Relaxed surfaces of NiPbMg4 (P4/nbm)

Miller indices refer to the conventional cell with roughly a = 6.5 Å, c = 6.0 Å. A slab's termination, or an adsorbate's site, needn't be the most stable one. Unless it was free, the lattice is the bulk crystal's, which may come from another functional.

A (001) slab (16 Mg, 4 Ni and 4 Pb atoms), relaxed in r2SCAN:
24
Lattice="6.6977 0 0 0 6.6977 0 0 0 25.4914" pbc="T T F"
Pb 3.349 3.349 7.259
Mg 4.619 1.086 8.718
Mg 1.086 2.079 8.718
Mg 5.612 4.619 8.718
Mg 2.079 5.612 8.718
Ni 0 0 10.026
Ni 3.349 3.349 10.011
Mg 2.241 1.07 11.147
Mg 5.627 2.241 11.147
Mg 1.07 4.457 11.147
Mg 4.457 5.627 11.147
Pb 3.349 3.349 12.685
Pb 0 0 12.806
Mg 4.419 1.108 14.345
Mg 1.108 2.279 14.345
Mg 5.59 4.419 14.345
Mg 2.279 5.59 14.345
Ni 0 0 15.481
Ni 3.349 3.349 15.465
Mg 2.263 1.27 16.773
Mg 5.428 2.263 16.773
Mg 1.27 4.434 16.773
Mg 4.434 5.428 16.773
Pb 0 0 18.232

A (001) slab (16 Mg, 4 Ni and 4 Pb atoms), relaxed in r2SCAN with the first 12 atoms held:
24
Lattice="6.6977 0 0 0 6.6977 0 0 0 23.9103" pbc="T T F"
Mg 2.253 1.096 9.584
Mg 5.602 2.253 9.584
Mg 1.096 4.445 9.584
Mg 4.445 5.602 9.584
Pb 0 0 11.165
Pb 3.349 3.349 11.165
Mg 4.445 1.096 12.746
Mg 1.096 2.253 12.746
Mg 5.602 4.445 12.746
Mg 2.253 5.602 12.746
Ni 0 0 13.932
Ni 3.349 3.349 13.932
Mg 4.541 1.192 7.193
Mg 1.192 2.157 7.193
Mg 5.506 4.541 7.193
Mg 2.157 5.506 7.193
Ni 0 0 8.366
Ni 3.349 3.349 8.366
Mg 2.195 1.154 15.144
Mg 5.544 2.195 15.144
Mg 1.154 4.502 15.144
Mg 4.502 5.544 15.144
Pb 0 0 16.795
Pb 3.349 3.349 16.795

A (102) slab (40 Mg, 10 Ni and 10 Pb atoms), relaxed in r2SCAN with the first 23 atoms held:
60
Lattice="6.6977 0 0 0 14.4942 0 0 0 28.1247" pbc="T T F"
Pb 3.349 0.076 11.725
Ni 3.349 7.323 11.725
Mg 4.445 9.859 11.962
Mg 2.253 2.762 12.326
Mg 1.096 8.79 12.404
Mg 5.602 1.693 12.768
Ni 0 4.228 13.004
Pb 0 11.476 13.004
Mg 5.602 6.764 13.241
Mg 1.096 14.162 13.605
Mg 2.253 5.695 13.683
Mg 4.445 13.092 14.047
Ni 3.349 1.133 14.283
Pb 3.349 8.381 14.283
Mg 4.445 3.669 14.52
Mg 2.253 11.067 14.884
Mg 1.096 2.6 14.962
Mg 5.602 9.997 15.326
Pb 0 5.286 15.562
Ni 0 12.533 15.562
Mg 5.602 0.574 15.799
Mg 1.096 7.972 16.163
Mg 2.253 13.999 16.241
Mg 2.157 0.379 7.536
Mg 5.611 13.979 7.81
Ni 0.184 1.751 8.348
Mg 1.239 11.919 8.568
Mg 2.243 3.55 8.722
Mg 4.567 11.019 8.881
Pb 3.333 6.436 9.004
Ni 3.404 13.387 9.234
Mg 4.437 1.509 9.427
Mg 2.068 9.001 9.689
Mg 5.568 8.07 10.042
Mg 0.995 0.387 10.19
Pb 6.567 3.337 10.401
Ni 6.684 10.441 10.458
Mg 5.546 12.894 10.766
Mg 1.156 5.913 11.015
Mg 2.286 11.841 11.196
Mg 4.334 4.878 11.388
Mg 4.189 6.689 16.575
Pb 3.286 2.267 16.805
Ni 3.327 9.444 16.811
Mg 4.553 11.975 17.151
Mg 1.094 10.864 17.532
Mg 5.771 3.635 17.742
Mg 1.943 4.784 18.027
Ni 6.533 6.322 17.989
Pb 0.14 13.492 18.266
Mg 5.475 8.641 18.383
Mg 2.1 7.914 18.839
Mg 1.379 1.628 19.031
Mg 4.777 0.857 19.094
Ni 3.694 3.142 19.228
Pb 3.379 10.494 19.396
Mg 4.395 5.7 19.504
Pb 0.443 6.242 20.605
Mg 5.798 3.341 20.705
Mg 2.196 3.832 21.011
